Relaxed crystal structures

BiMgF6 (R-3), relaxed in r2SCAN:
{"group": "R-3", "cell": {"a": 5.236, "c": 14.4}, "sites": [["Bi", "3a", 0, 0, 0], ["Mg", "3b", 0, 0, 0.5], ["F", "18f", 0.0157, 0.3696, 0.247]]}

Cr2Ta2O11 (R-3m), relaxed in r2SCAN:
{"group": "R-3m", "cell": {"a": 5.526, "c": 25.046}, "sites": [["Cr", "6c", 0, 0, 0.3868], ["Ta", "6c", 0, 0, 0.1256], ["O", "6c", 0, 0, 0.3243], ["O", "9d", 0.5, 0, 0.5], ["O", "18h", 0.1643, 0.8357, 0.5913]]}

CuCrF6 (R-3), relaxed in r2SCAN:
{"group": "R-3", "cell": {"a": 4.828, "c": 13.173}, "sites": [["Cu", "3a", 0, 0, 0], ["Cr", "3b", 0, 0, 0.5], ["F", "18f", 0.0067, 0.3643, 0.2484]]}

Ca2V3O8 (C2/m), relaxed in r2SCAN:
{"group": "C2/m", "cell": {"a": 11.125, "b": 6.176, "c": 4.864, "beta": 111.14}, "sites": [["Ca", "4i", 0.2755, 0, 0.8401], ["V", "2a", 0, 0, 0], ["V", "4h", 0, 0.271, 0.5], ["O", "4i", 0.0994, 0, 0.3935], ["O", "4i", 0.3966, 0, 0.5426], ["O", "8j", 0.1036, 0.2186, 0.8871]]}
